Relaxed structures from a DFT study of one Au atom on free-standing monolayer 1T-SnS2 with two S vacancies, one in each face and as close as they can be

They can include metastable forms and reference structures, such as a clean host or a free molecule. Learned potentials proposed many of the starting structures, and made any amorphous part.

A slab (AuS30Sn16, net moment 1 μB), relaxed in r2SCAN+rVV10:
47
Lattice="14.6204 0 0 -7.3102 12.6617 0 0 0 17" pbc="T T F"
S 1.158 2.794 6.782
S 11.663 2.735 6.862
S 4.657 2.689 7.039
S -0.913 5.851 6.973
S 2.803 5.912 7.04
S -4.531 12.164 7.039
S 8.238 2.651 7.096
S 6.418 5.889 7.109
S 10.024 5.869 7.053
S -2.758 9.009 7.075
S 0.938 9.01 7.117
S 8.185 9.019 7.147
S -0.887 12.155 7.084
S 2.821 12.074 7.215
S 4.594 9.154 7.27
Sn 13.717 1.46 7.856
Sn 2.794 1.656 8.399
Sn -2.727 4.735 8.413
Sn 0.927 4.735 8.381
Sn 4.603 4.795 8.521
Sn 8.247 4.773 8.546
Sn -0.923 7.921 8.506
Sn -2.74 11.125 8.532
Sn 6.427 1.623 8.557
Sn 10.09 1.594 8.553
Sn -4.565 7.935 8.551
Sn 2.719 7.903 8.598
Sn 6.409 7.958 8.645
Sn 0.868 11.106 8.594
Sn -6.36 11.121 8.664
Sn 4.38 11.012 9.002
S -0.864 3.453 9.655
S 2.748 3.741 9.922
S -2.716 6.817 9.949
S 4.565 0.583 9.973
S 8.234 0.567 10.033
S 11.918 0.554 10.03
Au 0.837 0.794 10.04
S 6.419 3.744 10.013
S 10.112 3.722 9.97
S 0.864 6.78 9.956
S 8.259 6.873 10.046
S -4.532 10.048 10.048
S -0.961 10.03 10.011
S 4.569 6.861 10.052
S 2.553 9.934 10.218
S 6.349 10.022 10.21

A slab (AuS30Sn16, net moment 1 μB), relaxed in r2SCAN+rVV10:
47
Lattice="14.6204 0 0 -7.3102 12.6617 0 0 0 17" pbc="T T F"
S 1.158 2.786 6.735
S 11.601 2.732 6.829
S -0.944 5.828 6.975
S 2.787 5.889 7.043
S 4.623 2.642 7.064
S 8.202 2.615 7.115
S 9.988 5.85 7.073
S 6.396 5.858 7.133
S -2.792 8.979 7.111
S 0.913 8.978 7.132
S -4.582 12.102 7.091
S -0.92 12.12 7.111
S 8.16 9.017 7.216
S 2.79 12.034 7.225
S 4.579 9.121 7.292
Sn 13.693 1.442 7.682
Sn 2.747 1.614 8.421
Sn 0.905 4.703 8.362
Sn 11.866 4.704 8.407
Sn 4.575 4.756 8.533
Sn -0.947 7.889 8.524
Sn 6.396 1.585 8.585
Sn 10.071 1.554 8.551
Sn 8.221 4.733 8.567
Sn 2.693 7.869 8.612
Sn 10.031 7.897 8.593
Sn -2.764 11.092 8.568
Sn 0.843 11.073 8.611
Sn 6.383 7.919 8.685
Sn -6.366 11.075 8.787
Sn 4.36 10.971 9.017
S -0.877 3.375 9.598
S 2.71 3.717 9.925
S 4.53 0.55 10.003
S 8.219 0.532 10.049
S 11.932 0.519 10
Au 0.664 0.826 9.959
S 6.391 3.708 10.033
S 10.103 3.677 9.973
S 0.838 6.736 9.959
S -2.732 6.766 9.968
S -0.978 9.995 10.035
S 4.535 6.816 10.07
S 8.237 6.823 10.08
S -4.527 9.994 10.12
S 2.528 9.898 10.232
S 6.303 9.964 10.265

A slab (AuS30Sn16, net moment 1 μB), relaxed in r2SCAN+rVV10:
47
Lattice="14.6204 0 0 -7.3102 12.6617 0 0 0 17" pbc="T T F"
S 1.178 2.948 6.46
S 11.496 2.786 6.74
S -0.952 5.902 6.876
S 4.674 2.663 7.011
S 2.834 5.943 7.013
S -4.521 11.984 6.962
S 8.217 2.607 7.15
S 9.951 5.893 7.072
S -2.793 8.981 7.1
S 0.966 9.009 7.15
S -0.831 12.124 7.105
S 6.404 5.895 7.223
Sn -0.876 1.675 7.257
S 8.099 9.053 7.331
S 2.938 12.008 7.387
S 4.595 9.115 7.453
Sn 2.749 1.632 8.246
Sn 0.914 4.753 8.225
Sn 11.874 4.746 8.324
Sn 4.557 4.737 8.544
Sn -0.929 7.905 8.489
Sn -2.685 11.091 8.528
Sn 6.407 1.577 8.595
Sn 10.095 1.563 8.599
Sn 8.217 4.734 8.604
Sn 10.045 7.896 8.629
Sn 2.699 7.851 8.666
Sn -6.152 11.094 8.681
Sn 0.89 11.069 8.662
Sn 6.352 7.903 8.891
Sn 4.371 10.875 9.286
Au 13.929 0.035 9.403
S -0.871 3.369 9.365
S 2.624 3.695 9.832
S 4.535 0.52 9.946
S 0.809 6.69 9.92
S -2.707 6.755 9.945
S 10.151 3.704 9.957
S -0.971 9.989 10.033
S 8.231 0.531 10.084
S 6.377 3.682 10.051
S -4.468 10.005 10.124
S 4.467 6.703 10.152
S 8.288 6.797 10.154
S 2.436 9.828 10.345
S 11.785 0.499 10.353
S 6.207 9.778 10.54

A slab (AuS30Sn16, net moment 1 μB), relaxed in r2SCAN+rVV10:
47
Lattice="14.6204 0 0 -7.3102 12.6617 0 0 0 17" pbc="T T F"
S -4.316 12.281 6.774
S 8.189 8.732 6.856
S 4.641 2.701 7.047
S -2.712 8.955 6.976
S -0.799 12.146 7.043
S 8.297 2.626 7.117
S 0.936 2.665 7.053
S -0.901 5.778 7.086
S 2.758 5.826 7.093
S 6.399 5.818 7.104
S 10.083 5.754 7.06
S 0.948 8.98 7.123
S 11.897 2.587 7.165
S 4.54 9.078 7.22
S 2.902 12.077 7.278
Sn 8.113 11.158 7.818
Sn 2.814 1.601 8.405
Sn -4.587 7.943 8.414
Sn -2.758 11.109 8.379
Sn 6.44 1.601 8.527
Sn 0.942 4.739 8.542
Sn -0.925 7.914 8.512
Sn -2.735 4.753 8.563
Sn 4.603 4.766 8.566
Sn 8.242 4.768 8.554
Sn 2.729 7.872 8.6
Sn 6.411 7.954 8.556
Sn 0.88 11.076 8.604
Sn -0.873 1.611 8.696
Sn 10.082 1.583 8.658
Sn 4.402 10.962 9.008
S -4.773 10.205 9.644
S 4.6 0.518 9.925
Au 1.092 0.302 10.024
S 2.773 3.671 9.982
S 6.437 3.699 10.02
S 0.883 6.829 10.018
S -2.78 6.916 9.956
S 4.595 6.861 10.04
S 8.265 6.912 9.974
S -1.022 10.033 9.959
S 6.429 10.063 10.025
S 8.209 0.538 10.059
S -0.888 3.734 10.068
S 10.065 3.731 10.057
S 11.832 0.498 10.226
S 2.556 9.918 10.224

A slab (AuS30Sn16, net moment 1 μB), relaxed in r2SCAN+rVV10:
47
Lattice="14.6204 0 0 -7.3102 12.6617 0 0 0 17" pbc="T T F"
S -4.284 12.178 6.462
S 0.965 2.708 6.646
S 4.866 2.804 6.652
S -2.741 8.886 6.844
S -0.75 12.146 6.845
S 2.714 5.803 6.913
S 8.169 8.875 6.873
S 0.913 8.983 6.948
S -0.993 5.725 7.04
S 6.434 5.838 6.961
S 8.4 2.647 7.074
S 10.102 5.725 7.05
S 4.57 8.998 7.053
S 2.778 12.238 7.167
Au 0.293 0.619 7.596
S 12.117 2.44 7.63
Sn 2.994 1.655 7.72
Sn -2.731 11.115 8.109
Sn 6.451 1.591 8.329
Sn 4.569 4.767 8.332
Sn 8.069 10.878 8.316
Sn 0.888 4.703 8.398
Sn -0.919 7.914 8.393
Sn 2.72 7.903 8.403
Sn 10.05 7.913 8.368
Sn 8.219 4.76 8.505
Sn 6.337 7.873 8.468
Sn 0.908 11.086 8.454
Sn 11.863 4.753 8.671
Sn 10.025 1.588 8.769
Sn 4.499 11.099 8.759
S 4.412 0.58 9.548
S 2.732 3.465 9.612
Sn 13.586 1.597 9.74
S -4.601 10.176 9.668
S 6.315 3.67 9.844
S 0.922 6.851 9.848
S -1.019 10.066 9.776
S 4.517 6.783 9.891
S 8.218 6.911 9.896
S -2.791 6.991 9.925
S 8.036 0.521 9.983
S 2.642 9.946 9.989
S 6.481 9.91 10.036
S 9.964 3.777 10.118
S -0.871 4.099 10.255
S 11.456 0.458 10.537

A slab (AuS30Sn16, net moment 1 μB), relaxed in r2SCAN+rVV10:
47
Lattice="14.6204 0 0 -7.3102 12.6617 0 0 0 17" pbc="T T F"
S 4.736 2.751 6.719
S -4.482 12.165 6.701
S 8.182 8.99 6.807
S 8.287 2.64 6.941
S 2.693 5.773 6.918
S 10.087 5.768 6.905
S 6.402 5.867 6.879
S -2.725 8.925 6.858
S 0.884 8.96 6.926
S 4.554 9.018 6.919
S -0.876 12.135 6.89
S -0.912 5.689 6.98
S 2.691 12.192 7
S 0.817 2.447 7.063
S 11.946 2.455 7.1
Au 13.701 0.518 7.529
Sn 2.942 1.668 7.964
Sn 8.143 11.106 8.157
Sn 6.444 1.599 8.331
Sn 4.585 4.809 8.326
Sn 8.221 4.778 8.348
Sn -4.573 7.924 8.313
Sn -2.751 11.076 8.267
Sn 11.886 4.651 8.429
Sn -0.922 7.884 8.391
Sn 2.731 7.932 8.365
Sn 6.366 7.965 8.361
Sn 0.906 11.075 8.425
Sn 10.066 1.594 8.513
Sn 0.9 4.674 8.452
Sn 4.608 11.189 8.455
S 4.445 0.584 9.679
S 2.787 3.584 9.74
S -4.64 10.123 9.7
S 6.366 3.707 9.791
S -2.78 6.877 9.815
S 0.926 6.859 9.844
S 4.56 6.86 9.824
S 8.217 6.91 9.785
S -0.972 10.033 9.819
S 2.751 10.021 9.848
S 8.132 0.544 9.893
S 10.008 3.746 9.895
S 6.44 10.009 9.867
S -0.936 3.877 10.106
Sn -0.66 1.336 10.169
S 11.584 0.505 10.299

A slab (AuS30Sn16, net moment 1 μB), relaxed in r2SCAN+rVV10:
47
Lattice="14.6204 0 0 -7.3102 12.6617 0 0 0 17" pbc="T T F"
S 1.005 2.62 6.746
S 4.873 2.816 6.679
S -4.544 12.225 6.748
S 2.726 5.786 6.889
S 0.877 8.95 6.892
S -0.941 12.134 6.89
S 8.337 2.671 7.001
S -0.97 5.758 6.977
S 10.066 5.815 7.028
S 6.481 5.889 7.002
S 4.627 8.816 6.953
S -2.812 8.946 6.979
S 2.635 12.263 6.953
S 11.965 2.539 7.238
S 8.181 9.101 7.247
Au 0.656 0.377 7.916
Sn 3.071 1.776 7.896
Sn 0.922 4.711 8.335
Sn -2.772 11.108 8.337
Sn 4.657 11.132 8.284
Sn 6.467 1.591 8.352
Sn 4.61 4.81 8.352
Sn -0.907 7.92 8.397
Sn 2.738 7.926 8.363
Sn 0.92 11.073 8.363
Sn 8.23 4.754 8.494
Sn 11.853 4.768 8.527
Sn 10.054 7.884 8.529
Sn 9.991 1.558 8.588
Sn 6.343 7.878 8.589
Sn 13.37 1.646 9.124
Sn 8.111 10.759 9.139
S 4.454 0.617 9.688
S 2.758 3.554 9.687
S 0.927 6.84 9.818
S -0.925 10.048 9.819
S 2.799 10.06 9.765
S 8.107 0.506 9.925
S 6.345 3.666 9.859
S 4.49 6.772 9.925
S -2.706 6.879 9.947
S 10.02 3.719 9.992
S 8.229 6.82 9.994
S -0.833 3.885 10.081
S -4.358 9.996 10.088
S 11.567 0.561 10.317
S 6.263 9.739 10.321

A slab (AuS30Sn16, net moment 1 μB), relaxed in r2SCAN+rVV10:
47
Lattice="14.6204 0 0 -7.3102 12.6617 0 0 0 17" pbc="T T F"
S 1.082 2.882 6.701
Sn 13.793 1.24 6.831
S 11.729 2.747 6.896
S -0.94 5.866 7.105
S 2.771 5.891 7.109
S -4.581 12.091 7.133
S 4.567 2.628 7.154
S 8.217 2.625 7.159
S 10.052 5.845 7.186
S 6.416 5.857 7.183
S -2.786 8.999 7.216
S 0.912 9 7.211
S -0.914 12.141 7.178
S 4.579 9.105 7.322
S 8.17 9.078 7.298
S 2.81 12.036 7.262
Sn 2.627 1.604 8.544
Sn 0.895 4.74 8.488
Sn 6.385 1.599 8.638
Sn 10.123 1.554 8.552
Sn -2.663 4.691 8.571
Sn 8.251 4.738 8.611
Sn 4.574 4.753 8.578
Sn -2.775 11.13 8.642
Sn -0.941 7.929 8.653
Sn 2.7 7.879 8.67
Sn 6.401 7.92 8.733
Sn 10.042 7.921 8.688
Sn 0.85 11.093 8.677
Sn -6.385 11.163 8.839
Sn 4.388 10.945 9.04
Au 0.009 1.055 9.468
S 12.086 0.514 9.942
S -0.788 3.538 9.899
S 10.148 3.633 10.022
S 2.714 3.764 10.001
S 4.53 0.564 10.082
S 8.271 0.552 10.085
S 6.417 3.714 10.077
S -2.731 6.808 10.095
S 0.877 6.802 10.061
S 4.547 6.826 10.111
S 8.251 6.822 10.142
S -0.976 10.049 10.123
S -4.573 10.072 10.192
S 2.554 9.931 10.285
S 6.325 9.964 10.299

A slab (S30Sn16), relaxed in r2SCAN+rVV10:
46
Lattice="14.6204 0 0 -7.3102 12.6617 0 0 0 17" pbc="T T F"
S 4.723 2.773 6.821
S 11.754 2.764 6.768
S -4.474 12.174 6.867
S 0.853 2.585 6.988
S 8.245 2.668 6.961
S -0.905 5.841 7.019
S -2.761 8.975 7.016
S -0.863 12.142 6.974
Sn 13.504 0.901 7.105
S 2.688 5.795 7.07
S 6.406 5.915 7.073
S 10.057 5.861 7.064
S 0.924 8.965 7.08
S 2.82 12.04 7.097
S 4.568 9.069 7.226
S 8.144 9.136 7.227
Sn 2.926 1.661 8.05
Sn 6.469 1.601 8.411
Sn 10.136 1.594 8.353
Sn -2.761 11.107 8.405
Sn -2.68 4.738 8.507
Sn 4.57 4.776 8.458
Sn 8.252 4.768 8.478
Sn -0.943 7.918 8.516
Sn -4.584 7.971 8.543
Sn 0.875 11.092 8.501
Sn 0.803 4.685 8.565
Sn 2.687 7.862 8.573
Sn 6.4 7.929 8.661
Sn -6.443 11.232 8.769
Sn 4.41 10.948 8.907
S 12.309 0.601 9.528
S 4.529 0.603 9.786
S 2.723 3.501 9.805
S 8.299 0.566 9.897
S 10.083 3.626 9.89
S 6.401 3.683 9.896
S -0.969 10.074 9.933
S -0.973 3.769 9.974
S 0.887 6.849 10.003
S 4.515 6.779 10.022
S 8.25 6.826 10.027
S -2.776 6.901 9.964
S -4.511 10.09 10.003
S 6.259 9.898 10.232
S 2.556 9.991 10.155
